Relaxed point defects in Cd8Te7Se (F-43m)

Each is one defect in a periodic cell, named by the atoms that it adds and removes. Nearby atoms may have rearranged, and its site needn't be the most stable one. Unless it was free, the lattice is the bulk crystal's, which may come from another functional.

One interstitial H atom (Cd32HSe4Te28, charge +1), relaxed in r2SCAN+rVV10:
65
Lattice="0 12.9314 0 -12.9314 0 0 0 0 12.9314" pbc="T T T"
Se -6.488 0.001 0.018
Te -3.22 3.227 0.02
Se 0 6.445 0.018
Te -6.461 6.471 0.046
Te -9.706 9.712 0.021
Cd -4.885 1.525 1.519
Cd -11.407 8.048 1.519
Cd -11.31 1.622 1.619
Cd -8.101 4.832 1.608
Cd -1.545 4.898 1.56
Cd -4.812 8.12 1.603
Cd -1.605 11.327 1.609
Cd -8.034 11.387 1.559
Te -3.215 0.021 3.224
Te -6.465 3.175 3.178
Te -0.014 3.223 3.232
Te -9.758 6.468 3.177
Te -3.206 6.485 3.216
Te -12.911 9.717 3.224
Te -6.449 9.726 3.216
Te -9.709 12.917 3.232
Cd -8.099 1.616 4.832
Cd -11.316 4.834 4.832
Cd -4.776 4.773 4.766
Cd -1.555 8.066 4.827
Cd -8.16 8.157 4.766
Cd -4.865 11.377 4.826
Cd -1.541 1.554 4.901
Cd -11.378 11.391 4.901
H -7.634 5.3 5.347
Se -6.772 6.16 6.188
Te -3.165 9.767 6.396
Se -12.924 0.008 6.45
Te -6.457 0.04 6.471
Te -9.759 3.172 6.473
Te -3.201 3.217 6.479
Te -12.891 6.475 6.472
Te -9.716 9.731 6.48
Cd -11.408 1.524 8.045
Cd -1.506 11.426 8.017
Cd -4.814 1.616 8.102
Cd -1.559 4.842 8.055
Cd -11.315 8.117 8.103
Cd -8.089 11.373 8.055
Cd -8.176 4.756 8.182
Cd -4.405 8.527 8.508
Te -9.702 0.015 9.709
Te -12.917 3.23 9.709
Te -6.45 3.204 9.734
Te -9.727 6.482 9.735
Te -0.028 9.709 9.714
Te -3.222 12.902 9.713
Te -3.179 6.405 9.757
Te -6.526 9.754 9.757
Cd -1.612 1.624 11.312
Cd -11.308 11.32 11.312
Cd -8.031 1.548 11.391
Cd -4.869 4.84 11.368
Cd -11.386 4.902 11.391
Cd -1.508 8.014 11.417
Cd -8.092 8.063 11.369
Cd -4.918 11.426 11.416
Te -12.925 0.007 12.928
Te -9.71 3.223 12.916
Te -3.216 9.717 12.899

One interstitial H atom (Cd64HSe8Te56, charge -1), loosely relaxed in r2SCAN+rVV10:
129
Lattice="-12.9314 0 12.9314 0 12.9314 12.9314 -12.9314 12.9314 0" pbc="T T T"
Te -12.934 12.932 0.02
Te -3.221 3.215 0.051
Te -9.722 9.716 0.055
Te -6.453 3.242 3.21
Te -9.69 6.478 3.209
Te -3.244 6.453 3.212
Te -6.479 9.688 3.211
Te -12.958 9.692 3.288
Te -16.172 12.905 3.287
Te -9.693 12.953 3.288
Te -12.911 16.171 3.287
Cd -4.91 4.905 4.9
Cd -8.024 8.019 4.9
Cd -11.394 11.388 4.922
Cd -14.473 14.467 4.92
Te -3.236 3.234 6.445
Te -9.7 9.697 6.446
Se -6.469 6.465 6.457
Te -3.237 9.693 6.459
Se -12.936 12.93 6.496
Cd -14.551 11.308 7.949
Cd -11.311 14.548 7.947
Cd -8.026 4.901 8.006
Cd -4.911 8.016 8.011
Cd -11.325 8.08 8.078
Cd -8.085 11.317 8.078
Cd -17.779 14.534 8.076
Cd -14.542 17.774 8.078
Te -6.485 3.228 9.686
Te -16.065 6.439 9.727
Te -9.704 6.446 9.687
Te -3.229 6.485 9.689
Te -12.953 9.708 9.679
Te -6.447 9.703 9.689
Te -19.425 9.798 9.733
Te -16.155 12.911 9.678
Te -9.711 12.946 9.68
Te -6.444 16.049 9.729
Te -12.918 16.152 9.68
Te -9.814 19.422 9.736
Cd -8.093 8.089 11.296
Cd -11.316 11.309 11.282
Cd -14.55 14.543 11.282
Cd -17.77 17.765 11.296
Cd -11.39 4.899 11.364
Cd -14.456 8.022 11.382
Cd -17.838 11.406 11.383
Cd -4.903 11.384 11.365
Cd -8.028 14.444 11.385
Cd -20.962 14.472 11.363
Cd -11.417 17.832 11.387
Cd -14.477 20.958 11.364
Te -9.714 3.219 12.901
Se -12.933 6.447 12.934
Te -6.467 6.464 12.91
Te -16.168 9.696 12.903
Te -9.71 9.702 12.93
Te -3.222 9.711 12.903
Se -19.418 12.932 12.933
Te -12.933 12.93 12.918
Se -6.449 12.925 12.936
Te -16.16 16.153 12.932
Te -9.698 16.166 12.903
Se -12.939 19.416 12.935
Cd -14.461 4.884 14.512
Cd -11.39 8.013 14.465
Cd -17.801 8.057 14.507
Cd -14.557 11.301 14.538
Cd -20.975 11.4 14.514
Cd -8.021 11.381 14.462
Cd -17.848 14.467 14.465
Cd -4.89 14.452 14.515
Cd -11.306 14.552 14.537
Cd -21.025 17.767 14.533
Cd -14.476 17.84 14.462
Cd -8.063 17.795 14.506
Cd -17.774 21.017 14.529
Cd -11.409 20.969 14.517
Cd -24.242 14.549 14.58
Cd -14.555 24.235 14.576
Te -9.755 6.445 16.119
Te -6.453 9.747 16.115
Te -16.162 12.943 16.15
Te -9.703 12.915 16.148
Te -19.418 16.108 16.116
Te -12.947 16.16 16.147
Te -16.114 19.412 16.113
Te -12.919 9.701 16.151
Cd -17.815 17.808 17.682
Cd -20.981 20.972 17.69
Cd -14.555 8.073 17.756
Cd -17.785 11.302 17.754
Cd -11.373 11.367 17.837
Cd -14.493 14.487 17.835
Cd -8.075 14.545 17.752
Cd -11.31 17.781 17.751
Cd -21.087 14.649 17.874
Cd -24.143 17.702 17.874
Cd -14.652 21.071 17.865
Cd -17.716 24.136 17.864
Se -19.392 19.393 19.073
Te -9.686 9.684 19.346
Te -16.179 16.177 19.344
Te -12.933 6.458 19.366
Te -19.406 12.928 19.363
Se -12.935 12.929 19.377
Te -6.458 12.927 19.366
Te -9.7 16.16 19.384
Te -12.931 19.403 19.364
Te -22.465 16.327 19.611
Te -16.325 22.464 19.601
Cd -14.488 11.372 20.933
Cd -11.379 14.48 20.933
Cd -17.759 14.524 20.981
Cd -14.533 17.754 20.983
Cd -24.264 21.03 20.984
Cd -21.035 24.255 20.985
Cd -20.579 18.214 21.242
Cd -18.206 20.587 21.224
H -19.388 19.426 22.207
Te -12.949 9.717 22.616
Te -16.147 12.915 22.616
Te -9.72 12.944 22.616
Te -12.92 16.144 22.617
Cd -17.746 17.734 24.197
Cd -21.059 21.048 24.203
Cd -14.554 14.547 24.254
Cd -24.246 24.239 24.252
Te -19.399 19.397 25.785

One interstitial H atom (Cd64HSe8Te56, atomic moments summing to 0.6 μB), relaxed in r2SCAN+rVV10:
129
Lattice="-12.9314 0 12.9314 0 12.9314 12.9314 -12.9314 12.9314 0" pbc="T T T"
Te -12.935 12.929 0.022
Te -3.213 3.211 0.056
Te -9.724 9.721 0.057
Te -6.448 3.234 3.23
Te -3.237 6.448 3.23
Te -9.699 6.486 3.229
Te -6.485 9.696 3.23
Te -12.946 9.699 3.28
Te -16.165 12.919 3.279
Te -9.703 12.941 3.277
Te -12.923 16.162 3.276
Cd -4.912 4.909 4.913
Cd -8.022 8.018 4.912
Cd -11.388 11.383 4.931
Cd -14.479 14.475 4.93
Te -9.7 3.233 6.479
Te -3.237 3.232 6.451
Se -6.469 6.464 6.466
Te -0.005 6.457 6.456
Te -9.702 9.696 6.451
Te -3.237 9.697 6.477
Se -12.935 12.929 6.496
Te -6.477 12.927 6.456
Cd -8.021 4.909 8.019
Cd -4.913 8.016 8.016
Cd -14.518 11.344 8.004
Cd -11.348 14.514 8.001
Cd -11.314 8.081 8.086
Cd -8.09 11.306 8.088
Cd -17.779 14.548 8.086
Cd -14.555 17.771 8.089
Te -9.71 0.013 9.697
Te -12.919 3.222 9.697
Te -6.484 3.23 9.698
Te -9.703 6.448 9.698
Te -16.145 6.452 9.713
Te -3.233 6.486 9.697
Te -19.413 9.718 9.715
Te -12.95 9.697 9.694
Te -6.447 9.7 9.697
Te -0.015 9.705 9.693
Te -16.167 12.915 9.695
Te -3.228 12.917 9.693
Te -9.701 12.95 9.693
Te -6.454 16.131 9.716
Te -12.915 16.164 9.694
Te -9.73 19.411 9.718
Cd -8.093 8.091 11.303
Cd -11.313 11.31 11.296
Cd -14.551 14.548 11.296
Cd -17.77 17.768 11.304
Cd -11.383 4.906 11.374
Cd -14.484 8.022 11.378
Cd -17.84 11.378 11.379
Cd -4.91 11.38 11.373
Cd -20.955 14.48 11.373
Cd -8.027 14.475 11.382
Cd -11.386 17.836 11.382
Cd -14.481 20.952 11.373
Te -9.711 3.223 12.913
Se -12.945 6.454 12.927
Te -6.468 6.465 12.915
Te -16.169 9.695 12.916
Te -9.709 9.702 12.942
Te -3.224 9.709 12.91
Se -19.411 12.919 12.926
Te -12.937 12.927 12.923
Se -6.458 12.938 12.93
Te -16.162 16.155 12.943
Te -9.696 16.168 12.913
Se -12.926 19.406 12.929
Cd -14.465 4.899 14.514
Cd -11.395 8.019 14.464
Cd -17.786 8.075 14.546
Cd -14.555 11.305 14.549
Cd -20.962 11.397 14.515
Cd -8.026 11.389 14.466
Cd -17.843 14.466 14.464
Cd -11.311 14.55 14.545
Cd -4.901 14.459 14.515
Cd -21.021 17.771 14.529
Cd -14.472 17.836 14.466
Cd -8.079 17.782 14.547
Cd -17.774 21.018 14.53
Cd -11.403 20.96 14.515
Cd -24.242 14.55 14.574
Cd -14.557 24.235 14.576
Te -9.736 6.457 16.127
Te -6.462 9.732 16.129
Te -19.407 16.128 16.125
Te -16.133 19.401 16.128
Te -12.914 9.697 16.159
Te -16.168 12.949 16.157
Te -9.7 12.915 16.159
Te -12.949 16.164 16.159
Cd -17.781 17.775 17.718
Cd -21.019 21.014 17.719
Cd -14.554 8.083 17.77
Cd -17.778 11.307 17.769
Cd -11.381 11.379 17.836
Cd -14.483 14.479 17.834
Cd -8.084 14.549 17.773
Cd -21.044 14.597 17.827
Cd -24.196 17.747 17.828
Cd -11.311 17.777 17.772
Cd -14.601 21.035 17.828
Cd -17.755 24.192 17.829
Se -19.406 19.391 19.128
Te -9.704 9.7 19.37
Se -12.935 12.93 19.392
Te -6.468 12.925 19.395
Te -16.165 16.16 19.369
Te -12.94 19.396 19.393
Te -22.542 16.251 19.515
Te -16.252 22.541 19.508
Cd -14.487 11.374 20.942
Cd -11.379 14.482 20.942
Cd -17.771 14.535 20.999
Cd -14.546 17.76 21.009
Cd -20.793 18 21.032
Cd -18.01 20.784 21.015
Cd -24.256 21.021 21
Cd -21.03 24.246 21.011
H -19.408 19.387 21.803
Cd -14.549 14.542 24.248
Cd -24.251 24.244 24.248
Cd -17.747 17.741 24.265
Cd -21.053 21.047 24.267
Te -19.401 19.397 25.842

One interstitial Li atom (Cd64LiSe8Te56, charge +1), relaxed in r2SCAN+rVV10:
129
Lattice="-12.9314 0 12.9314 0 12.9314 12.9314 -12.9314 12.9314 0" pbc="T T T"
Te -3.233 3.232 0.017
Te -9.7 9.699 0.012
Te -12.937 12.929 0.009
Te -3.233 0.019 3.233
Te -6.444 3.231 3.233
Te -0.017 3.232 3.233
Te -3.232 6.446 3.232
Te -9.697 6.487 3.221
Te -12.915 9.704 3.232
Te -6.485 9.696 3.22
Te -9.704 12.918 3.231
Cd -4.91 4.909 4.912
Cd -8.018 8.017 4.92
Cd -11.38 11.38 4.91
Cd -14.484 14.483 4.905
Te -3.232 3.23 6.444
Te -9.702 9.702 6.444
Te -9.695 3.219 6.487
Te -12.946 6.47 6.479
Se -6.465 6.462 6.467
Te -16.169 9.698 6.481
Te -3.218 9.694 6.487
Se -12.935 12.932 6.463
Te -6.474 12.942 6.476
Te -9.701 16.169 6.482
Te -12.927 19.389 6.473
Cd -8.018 4.916 8.023
Cd -4.918 8.016 8.021
Cd -14.484 11.373 8.003
Cd -11.378 14.483 8.004
Cd -11.299 8.088 8.091
Cd -8.092 11.298 8.093
Cd -17.778 14.553 8.071
Cd -14.56 17.771 8.076
Te -9.698 0.013 9.703
Te -12.916 3.231 9.706
Te -6.484 3.218 9.699
Te -9.702 6.447 9.704
Te -16.171 6.483 9.699
Te -3.221 6.486 9.7
Te -12.963 9.696 9.698
Te -6.445 9.702 9.703
Te -0.012 9.698 9.701
Te -16.179 12.903 9.69
Te -3.23 12.918 9.705
Te -9.699 12.965 9.699
Te -12.909 16.175 9.694
Te -6.482 16.169 9.7
Te -9.695 19.383 9.693
Cd -14.555 14.547 11.229
Cd -8.086 8.085 11.304
Cd -11.267 11.265 11.27
Cd -17.813 17.81 11.275
Cd -11.38 4.909 11.382
Cd -14.483 8 11.377
Cd -17.859 11.367 11.369
Cd -4.909 11.38 11.381
Cd -20.966 14.485 11.38
Cd -8.002 14.482 11.378
Cd -11.371 17.854 11.369
Cd -14.486 20.966 11.379
Te -9.706 3.23 12.916
Se -12.935 6.46 12.936
Te -16.181 9.688 12.903
Te -3.232 9.705 12.916
Se -19.41 12.921 12.925
Te -12.93 12.925 12.935
Se -6.462 12.933 12.936
Te -16.167 16.163 12.948
Te -9.692 16.177 12.905
Te -19.406 19.395 12.95
Se -12.924 19.408 12.924
Te -6.471 19.389 12.925
Te -9.695 9.695 12.964
Cd -14.485 4.902 14.486
Cd -11.377 8.002 14.485
Cd -20.968 11.374 14.487
Cd -8.003 11.374 14.485
Cd -17.926 14.484 14.493
Cd -4.904 14.483 14.485
Cd -14.489 17.924 14.487
Cd -17.777 21.033 14.549
Cd -11.377 20.966 14.486
Cd -17.781 8.065 14.555
Cd -14.562 11.221 14.556
Li -14.528 14.52 14.56
Cd -24.247 14.551 14.554
Cd -11.225 14.555 14.557
Cd -21.04 17.771 14.554
Cd -8.074 17.772 14.561
Cd -14.556 24.242 14.558
Te -9.7 6.484 16.171
Te -12.907 9.691 16.178
Te -6.481 9.698 16.169
Te -16.171 12.94 16.175
Te -9.69 12.906 16.179
Te -19.394 16.175 16.177
Te -12.943 16.171 16.173
Te -16.175 19.393 16.175
Cd -14.553 8.066 17.78
Cd -17.82 11.263 17.823
Cd -21.036 14.547 17.779
Cd -8.069 14.553 17.779
Cd -24.244 17.768 17.771
Cd -11.268 17.817 17.822
Cd -20.948 20.947 17.843
Cd -14.547 21.033 17.778
Cd -17.769 24.242 17.77
Cd -11.369 11.367 17.857
Cd -14.485 14.486 17.931
Cd -17.85 17.849 17.852
Te -9.695 9.691 19.384
Se -12.921 12.92 19.413
Te -16.174 16.174 19.394
Se -19.401 19.398 19.401
Te -19.398 25.85 19.4
Cd -20.95 17.84 20.95
Cd -17.842 20.948 20.948
Cd -14.485 11.374 20.97
Cd -17.776 14.547 21.037
Cd -11.375 14.484 20.97
Cd -14.551 17.773 21.04
Cd -24.242 21.016 21.02
Cd -21.022 24.236 21.022
Te -19.386 22.621 22.625
Cd -17.769 17.767 24.244
Cd -21.021 21.015 24.242
Cd -24.246 24.244 24.248
Cd -14.551 14.55 24.25

One interstitial Be atom (BeCd32Se4Te28, charge +2), relaxed in r2SCAN+rVV10:
65
Lattice="0 12.9314 0 -12.9314 0 0 0 0 12.9314" pbc="T T T"
Te -9.659 9.691 0.004
Te -0.015 12.93 0.002
Cd -8.109 4.855 1.342
Cd -4.831 1.493 1.421
Cd -11.463 8.119 1.418
Cd -1.551 4.919 1.547
Cd -8.029 11.406 1.546
Cd -11.341 1.608 1.626
Cd -4.799 8.149 1.623
Cd -1.626 11.334 1.633
Te -3.257 0.055 3.233
Te -0.041 3.23 3.21
Te -6.569 3.318 3.247
Te -3.203 6.491 3.203
Te -12.901 9.693 3.226
Te -6.458 9.749 3.197
Te -9.72 12.908 3.211
Te -9.64 6.39 3.252
Be -7.788 5.172 4.36
Cd -1.573 8.068 4.835
Cd -4.877 11.37 4.831
Cd -8.149 1.567 4.863
Cd -1.544 1.567 4.905
Cd -11.383 4.796 4.865
Cd -4.705 4.852 4.856
Cd -8.092 8.252 4.857
Cd -11.382 11.395 4.899
Se -6.82 6.133 6.03
Te -3.17 9.777 6.391
Se -0.019 12.925 6.436
Te -6.449 0.052 6.467
Te -9.809 3.138 6.478
Te -3.204 3.205 6.492
Te -12.894 6.496 6.472
Te -9.741 9.745 6.493
Cd -8.152 4.802 8.017
Cd -1.574 4.863 8.044
Cd -8.095 11.393 8.043
Cd -1.525 11.418 8.026
Cd -11.464 1.487 8.066
Cd -4.83 1.628 8.128
Cd -11.314 8.115 8.129
Cd -4.45 8.508 8.457
Te -9.72 0.009 9.708
Te -0.02 3.234 9.698
Te -6.493 3.257 9.673
Te -3.165 6.446 9.741
Te -9.688 6.455 9.681
Te -0.027 9.717 9.718
Te -6.509 9.796 9.739
Te -3.23 12.917 9.715
Cd -8.031 1.578 11.322
Cd -1.628 1.63 11.323
Cd -11.379 4.911 11.316
Cd -4.881 4.859 11.281
Cd -8.077 8.07 11.284
Cd -11.309 11.312 11.328
Cd -1.51 8.031 11.418
Cd -4.914 11.438 11.42
Se -6.511 0.042 12.929
Te -9.767 3.184 12.862
Te -3.253 3.281 12.928
Se -12.91 6.433 12.929
Te -6.408 6.535 12.913
Te -3.216 9.731 12.904

One interstitial Be atom (BeCd32Se4Te28), relaxed in r2SCAN+rVV10:
65
Lattice="0 12.9314 0 -12.9314 0 0 0 0 12.9314" pbc="T T T"
Te -3.19 3.176 0.004
Te -12.928 12.923 0.004
Te -9.742 9.729 0.103
Te -6.412 6.403 0.223
Cd -4.89 1.485 1.493
Cd -1.511 4.886 1.503
Cd -11.349 1.633 1.647
Cd -11.502 8.068 1.577
Cd -1.637 11.342 1.63
Cd -8.072 11.472 1.594
Cd -8.423 4.84 1.66
Cd -4.861 8.429 1.715
Be -5.763 5.726 2.633
Te -6.365 3.309 3.087
Te -3.317 6.371 3.121
Te -3.263 0.01 3.258
Te -9.726 0.072 3.298
Te -0.029 3.255 3.262
Te -9.85 6.577 3.281
Te -0.063 9.738 3.294
Te -6.616 9.829 3.347
Cd -7.117 7.079 4.126
Cd -1.556 1.549 4.893
Cd -8.077 1.745 4.855
Cd -11.37 4.899 4.892
Cd -1.708 8.106 4.87
Cd -4.899 11.378 4.906
Cd -11.311 11.333 5.03
Cd -4.992 5.029 5.184
Te -9.534 9.55 6.22
Te -3.252 3.231 6.442
Se -0.012 0.012 6.463
Te -6.524 0.078 6.51
Te -9.703 3.313 6.509
Te -0.055 6.531 6.509
Te -3.31 9.705 6.518
Se -6.494 6.53 6.764
Cd -11.374 1.565 7.993
Cd -11.213 8.245 7.98
Cd -8.22 11.238 7.972
Cd -1.557 11.38 7.997
Cd -4.871 1.668 8.12
Cd -1.658 4.868 8.084
Cd -8.073 4.943 8.163
Cd -4.919 8.097 8.201
Te -9.715 -0.001 9.665
Te -12.926 3.249 9.663
Te 0 9.714 9.672
Te -3.247 12.92 9.675
Te -6.484 3.255 9.776
Te -3.241 6.467 9.767
Te -9.738 6.552 9.766
Te -6.554 9.749 9.775
Cd -8.022 1.513 11.343
Cd -1.584 1.597 11.262
Cd -11.402 4.939 11.343
Cd -1.515 8.023 11.342
Cd -11.298 11.308 11.303
Cd -4.827 4.835 11.391
Cd -8.113 8.12 11.437
Cd -4.932 11.406 11.356
Te -9.769 3.172 12.847
Se -0.011 6.476 12.913
Te -3.2 9.736 12.864
Se -6.494 12.917 12.919

One interstitial Ni atom (Cd32NiSe4Te28, charge +2, atomic moments summing to 1.7 μB), relaxed in r2SCAN+rVV10:
65
Lattice="0 12.9314 0 -12.9314 0 0 0 0 12.9314" pbc="T T T"
Te -0.012 0.023 0.012
Te -3.245 3.217 0.001
Te -6.439 6.448 0.015
Se -0.056 6.407 0.056
Cd -7.931 11.463 1.528
Cd -11.292 1.648 1.612
Cd -4.904 1.556 1.553
Cd -8.086 4.841 1.622
Cd -1.607 4.856 1.608
Cd -11.453 7.94 1.604
Cd -4.814 8.102 1.611
Cd -1.618 11.308 1.619
Te -3.216 0.022 3.216
Te -6.438 3.244 3.217
Te -0.001 3.218 3.246
Te -9.681 6.486 3.224
Te -3.246 6.461 3.246
Te -12.906 9.713 3.223
Te -6.472 9.718 3.188
Te -9.674 12.924 3.188
Cd -8.063 1.643 4.823
Cd -11.293 4.853 4.814
Cd -1.611 8.103 4.812
Cd -4.822 11.331 4.822
Cd -1.553 1.556 4.904
Cd -4.905 4.91 4.906
Cd -7.995 8.04 4.862
Cd -11.352 11.398 4.859
Se -12.868 0.024 6.438
Te -6.441 0.023 6.441
Te -3.217 3.244 6.438
Te -0.016 6.449 6.438
Se -6.438 6.525 6.44
Te -9.653 9.741 6.401
Te -9.675 3.278 6.471
Te -3.186 9.72 6.471
Cd -7.934 4.939 7.934
Cd -11.292 8.104 7.9
Cd -1.527 11.465 7.931
Cd -11.353 1.604 7.994
Cd -4.858 8.041 7.995
Cd -4.823 1.642 8.064
Cd -1.621 4.841 8.085
Cd -8.054 11.338 8.055
Te -9.651 0.063 9.65
Te -12.908 3.239 9.681
Te -6.472 3.277 9.675
Te -3.223 6.486 9.681
Te -6.399 9.742 9.653
Te -3.188 12.924 9.674
Te -9.781 6.499 9.781
Te -12.897 9.615 9.781
Ni -10.578 8.82 10.576
Cd -1.611 1.65 11.292
Cd -4.814 4.852 11.293
Cd -7.898 8.104 11.29
Cd -11.287 11.495 11.287
Cd -7.995 1.603 11.354
Cd -4.859 11.399 11.354
Cd -11.454 4.857 11.455
Cd -1.606 7.94 11.455
Se -6.439 0.023 12.87
Te -9.681 3.238 12.909
Te -9.779 9.615 12.895
Te -3.224 9.713 12.908

One interstitial Ni atom (Cd32NiSe4Te28, charge +4, atomic moments summing to 3 μB), loosely relaxed in r2SCAN+rVV10:
65
Lattice="0 12.9314 0 -12.9314 0 0 0 0 12.9314" pbc="T T T"
Te -9.693 9.701 0.015
Cd -4.913 1.553 1.351
Cd -8.064 4.934 1.526
Cd -1.51 4.95 1.511
Cd -11.369 8.028 1.534
Cd -1.53 11.33 1.527
Cd -8.016 11.376 1.535
Cd -11.244 1.65 1.602
Cd -4.81 8.146 1.602
Te -12.908 3.264 3.196
Te -9.657 6.489 3.21
Te -3.197 6.482 3.197
Te -12.908 9.737 3.212
Te -6.489 9.697 3.219
Te -9.694 12.903 3.221
Te -3.299 0.064 3.292
Te -6.395 3.168 3.294
Ni -4.059 2.399 4.052
Cd -11.243 4.861 4.809
Cd -1.601 8.146 4.81
Cd -8.133 1.568 4.892
Cd -1.355 1.552 4.908
Cd -4.917 5.116 4.911
Cd -8.017 8.044 4.91
Cd -4.897 11.258 4.894
Cd -11.355 11.38 4.909
Te -3.302 3.166 6.388
Te -12.899 6.493 6.39
Te -9.719 9.679 6.449
Te -9.694 3.239 6.486
Se -6.491 6.498 6.487
Te -3.223 9.697 6.485
Se -12.901 12.909 6.483
Te -6.516 12.88 6.514
Cd -11.354 1.551 8.011
Cd -8.021 4.926 8.02
Cd -4.913 8.043 8.014
Cd -1.538 11.375 8.016
Cd -4.895 1.567 8.132
Cd -1.53 4.934 8.06
Cd -11.305 8.091 8.098
Cd -8.132 11.266 8.13
Te -9.718 0.015 9.715
Te -12.908 3.248 9.653
Te -6.488 3.239 9.693
Te -9.695 6.449 9.695
Te -3.215 6.487 9.653
Te -6.45 9.68 9.715
Te -0.017 9.701 9.692
Te -3.223 12.905 9.692
Cd -1.601 1.65 11.244
Cd -4.809 4.859 11.244
Cd -8.096 8.091 11.304
Cd -11.303 11.296 11.303
Cd -8.015 1.553 11.352
Cd -11.369 4.925 11.366
Cd -1.538 8.028 11.366
Cd -4.911 11.381 11.352
Te -12.901 0.068 12.901
Te -9.657 3.249 12.904
Te -3.196 3.263 12.908
Se -12.913 6.484 12.908
Te -6.391 6.492 12.899
Te -3.215 9.737 12.905
Se -6.486 12.909 12.896

One interstitial Ni atom (Cd32NiSe4Te28, charge +1, atomic moments summing to 0.9 μB), relaxed in r2SCAN+rVV10:
65
Lattice="0 12.9314 0 -12.9314 0 0 0 0 12.9314" pbc="T T T"
Te -0.072 0.069 0.011
Te -9.706 9.696 0.049
Cd -4.983 1.626 1.464
Cd -1.635 4.98 1.466
Cd -11.395 8 1.546
Cd -8.002 11.383 1.549
Cd -8.096 4.851 1.592
Cd -4.873 8.088 1.607
Cd -1.608 11.2 1.605
Cd -11.22 1.617 1.667
Ni -1.026 0.994 2.259
Te -3.239 0.08 3.154
Te -6.472 3.245 3.22
Te -0.101 3.248 3.165
Te -9.71 6.47 3.219
Te -3.26 6.462 3.222
Te -6.465 9.722 3.237
Te -12.908 9.675 3.253
Te -9.68 12.891 3.262
Cd -8.066 1.625 4.84
Cd -1.63 8.068 4.836
Cd -11.259 4.834 4.857
Cd -4.914 4.91 4.892
Cd -8.017 8.026 4.896
Cd -4.818 11.297 4.868
Cd -11.37 11.362 4.923
Cd -1.491 1.531 5.01
Te -3.239 3.212 6.428
Te -0.004 6.438 6.44
Se -6.472 6.46 6.444
Te -6.45 -0.001 6.454
Te -9.707 3.197 6.48
Te -9.698 9.682 6.457
Te -3.208 9.696 6.483
Se -12.91 12.894 6.507
Cd -11.384 1.558 8.044
Cd -8.042 4.934 7.99
Cd -4.935 8.033 7.989
Cd -1.563 11.371 8.049
Cd -4.853 1.637 8.084
Cd -1.64 4.842 8.061
Cd -11.329 8.09 8.078
Cd -8.087 11.316 8.074
Te -9.704 0.018 9.708
Te -6.511 3.245 9.666
Te 0 3.249 9.684
Te -9.721 6.452 9.686
Te -3.239 6.501 9.656
Te -6.46 9.704 9.688
Te -0.007 9.72 9.728
Te -3.255 12.919 9.692
Cd -4.904 4.914 11.236
Cd -1.693 1.694 11.257
Cd -8.119 8.115 11.279
Cd -11.256 11.296 11.324
Cd -8.028 1.58 11.36
Cd -11.392 4.925 11.36
Cd -1.57 8.028 11.35
Cd -4.93 11.39 11.36
Se -6.492 0.004 12.908
Te -9.726 3.235 12.906
Te -3.305 3.296 12.88
Te -6.505 6.492 12.912
Se -0.017 6.479 12.906
Te -3.264 9.692 12.9

One interstitial Ni atom (Cd32NiSe4Te28, charge +3, atomic moments summing to 1 μB), relaxed in r2SCAN+rVV10:
65
Lattice="0 12.9314 0 -12.9314 0 0 0 0 12.9314" pbc="T T T"
Te -0.013 0.02 0.01
Te -3.248 3.215 0.002
Te -6.443 6.447 0.014
Se -0.055 6.408 0.055
Cd -7.932 11.462 1.523
Cd -4.907 1.553 1.552
Cd -11.289 1.651 1.613
Cd -8.085 4.842 1.625
Cd -1.604 4.859 1.605
Cd -11.454 7.938 1.604
Cd -4.812 8.105 1.612
Cd -1.617 11.309 1.622
Te -3.217 0.023 3.215
Te -6.437 3.243 3.217
Te -0.004 3.216 3.246
Te -9.682 6.488 3.222
Te -3.248 6.458 3.246
Te -12.905 9.712 3.221
Te -6.476 9.717 3.188
Te -9.675 12.92 3.188
Cd -8.064 1.647 4.822
Cd -11.288 4.855 4.813
Cd -1.609 8.108 4.811
Cd -4.818 11.33 4.821
Cd -1.55 1.552 4.907
Cd -4.909 4.912 4.909
Cd -7.993 8.037 4.865
Cd -11.354 11.4 4.862
Se -12.868 0.023 6.439
Te -6.443 0.02 6.44
Te -3.218 3.243 6.437
Te -0.019 6.447 6.437
Se -6.439 6.525 6.44
Te -9.653 9.741 6.398
Te -9.676 3.276 6.473
Te -3.187 9.719 6.473
Cd -7.935 4.944 7.934
Cd -11.288 8.108 7.9
Cd -1.521 11.464 7.931
Cd -11.354 1.601 7.992
Cd -4.861 8.04 7.994
Cd -4.82 1.645 8.067
Cd -1.62 4.842 8.089
Cd -8.054 11.338 8.059
Te -9.651 0.066 9.648
Te -12.906 3.238 9.679
Te -6.476 3.276 9.675
Te -3.224 6.488 9.68
Te -6.396 9.742 9.651
Te -3.188 12.92 9.675
Te -9.784 6.502 9.785
Te -12.894 9.611 9.784
Ni -10.579 8.818 10.576
Cd -1.608 1.653 11.291
Cd -4.81 4.855 11.292
Cd -7.898 8.11 11.287
Cd -11.281 11.495 11.284
Cd -7.993 1.599 11.356
Cd -4.863 11.401 11.356
Cd -11.456 4.86 11.457
Cd -1.603 7.938 11.457
Se -6.439 0.023 12.87
Te -9.681 3.238 12.907
Te -9.784 9.609 12.892
Te -3.224 9.712 12.906
